Relaxed structures: P41212 SiO2(100) on P42/nmc HfO2(100)

1 cell of SiO2(100) on 2 of HfO2(100), with [010] along [001]; the film is strained by +4.0% and +4.0% in the plane and −0.4% along its normal. The learned potential PET-MAD placed the film on the substrate, for up to three pairs of terminations. DFT then relaxed up to 6 Å on each side of the interface, with the rest of the substrate held and the rest of the film rigid, and the same atoms of each slab alone.

The interface (22 Hf, 76 O and 16 Si atoms), relaxed in r2SCAN+rVV10:
114
Lattice="0 5.1523 0 -7.1284 0 0 0 0 51.84" pbc="T T F"
O -5.346 0.911 6.5
O -1.782 0.911 6.5
O -5.348 3.343 6.566
O -1.783 3.343 6.566
Hf -3.565 2.046 6.84
Hf -0.001 2.046 6.84
Hf -5.346 4.676 8.105
Hf -1.782 4.676 8.105
O -7.127 0.693 8.352
O -3.563 0.693 8.352
O -3.565 3.313 8.399
O -0.001 3.313 8.399
O -5.348 4.135 10.165
O -1.784 4.135 10.165
O -5.346 1.568 10.322
O -1.782 1.568 10.322
Hf -7.126 2.522 10.332
Hf -3.562 2.522 10.332
Hf -5.346 0 12.005
Hf -1.782 0 12.005
O -3.564 1.038 12.005
O 0 1.038 12.005
O -3.564 3.615 12.005
O 0 3.615 12.005
O -5.346 1.538 13.787
O -1.782 1.538 13.787
Hf -3.564 2.576 13.787
Hf 0 2.576 13.787
O -5.346 4.114 13.787
O -1.782 4.114 13.787
Hf -5.346 0 15.569
Hf -1.782 0 15.569
O -3.564 1.038 15.569
O 0 1.038 15.569
O -3.564 3.615 15.569
O 0 3.615 15.569
O -5.346 1.538 17.351
O -1.782 1.538 17.351
Hf -3.564 2.576 17.351
Hf 0 2.576 17.351
O -5.346 4.114 17.351
O -1.782 4.114 17.351
Hf -5.346 0 19.133
Hf -1.782 0 19.133
O -3.564 1.038 19.133
O 0 1.038 19.133
O -3.564 3.615 19.133
O 0 3.615 19.133
O -5.338 1.658 20.666
O -1.789 4.067 20.843
Hf -7.111 2.556 20.904
Hf -3.583 2.599 20.936
O -1.805 1.487 20.998
O -5.323 4.121 21.036
O -6.991 0.991 22.539
Hf -1.801 0.043 22.58
O -3.754 0.971 22.621
O -0.236 3.604 22.816
O -3.242 3.583 22.902
Hf -5.388 4.871 22.962
O -1.779 1.296 24.242
Hf -3.751 2.133 24.442
Hf -7.071 2.28 24.375
O -5.315 3.458 24.36
O -5.469 0.989 24.626
O -0.658 3.535 25.727
O -3.428 2.066 26.358
O -1.493 0.443 27.197
Si -0.83 4.11 27.232
Si -2.493 1.667 27.608
O -1.703 3.013 28.045
O -6.524 4.208 27.981
O -3.341 1.184 28.885
Si -6.097 4.223 29.545
O -4.933 3.126 29.788
O -5.628 0.563 29.935
Si -4.411 1.611 30.012
O -0.264 3.904 30.449
O -3.744 1.493 31.471
Si -0.753 3.789 31.979
O -1.322 2.284 32.173
O -1.929 4.862 32.273
Si -2.505 1.214 32.46
O -6.598 4.037 32.93
O -3.039 1.388 33.973
Si -6.07 4.213 34.446
O -5.503 0.567 34.637
O -4.893 3.14 34.737
Si -4.322 1.637 34.926
O -0.226 3.962 35.396
O -3.787 1.464 36.44
Si -0.753 3.789 36.912
O -1.322 2.284 37.106
O -1.929 4.862 37.206
Si -2.505 1.214 37.393
O -6.598 4.037 37.863
O -3.039 1.388 38.906
Si -6.07 4.213 39.379
O -5.503 0.567 39.57
O -4.893 3.14 39.67
Si -4.322 1.637 39.859
O -0.226 3.962 40.329
O -3.809 1.5 41.4
Si -0.735 3.846 41.854
O -1.348 2.359 42.075
O -1.923 4.921 42.081
Si -2.479 1.25 42.302
O -6.581 4.123 42.778
O -3.087 1.349 43.833
Si -4.566 1.659 44.282
Si -6.325 4.157 44.413
O -4.94 3.155 44.5
O -5.556 0.509 44.601
O -0.364 3.84 45.333

The strained slab of P41212 SiO2(100) alone (32 O and 16 Si atoms), relaxed in r2SCAN+rVV10:
48
Lattice="0 5.1523 0 -7.1284 0 0 0 0 32" pbc="T T F"
O -4.008 1.588 6.69
O -1.974 4.963 7.295
O -1.415 2.31 7.386
Si -2.772 1.287 7.521
Si -1.005 3.793 7.579
O -6.667 4.073 8.078
O -2.962 1.297 9.171
Si -6.038 4.156 9.595
O -5.446 0.469 9.826
O -4.916 3.037 9.819
Si -4.278 1.564 10.053
O -0.229 3.928 10.517
O -3.791 1.473 11.594
Si -0.75 3.795 12.048
O -1.32 2.291 12.242
O -1.927 4.869 12.342
Si -2.502 1.221 12.529
O -6.595 4.044 12.999
O -3.037 1.395 14.042
Si -6.068 4.22 14.515
O -5.5 0.574 14.706
O -4.89 3.147 14.806
Si -4.319 1.644 14.995
O -0.224 3.969 15.465
O -3.784 1.47 16.509
Si -0.75 3.795 16.981
O -1.32 2.291 17.175
O -1.927 4.869 17.275
Si -2.502 1.221 17.462
O -6.595 4.044 17.932
O -3.037 1.395 18.975
Si -6.068 4.22 19.448
O -5.5 0.574 19.639
O -4.89 3.147 19.739
Si -4.319 1.644 19.928
O -0.224 3.969 20.398
O -3.806 1.507 21.469
Si -0.732 3.853 21.923
O -1.345 2.366 22.144
O -1.92 4.928 22.15
Si -2.477 1.257 22.371
O -6.578 4.13 22.847
O -3.085 1.356 23.902
Si -4.563 1.666 24.352
Si -6.322 4.164 24.482
O -4.937 3.162 24.569
O -5.554 0.516 24.67
O -0.361 3.847 25.402
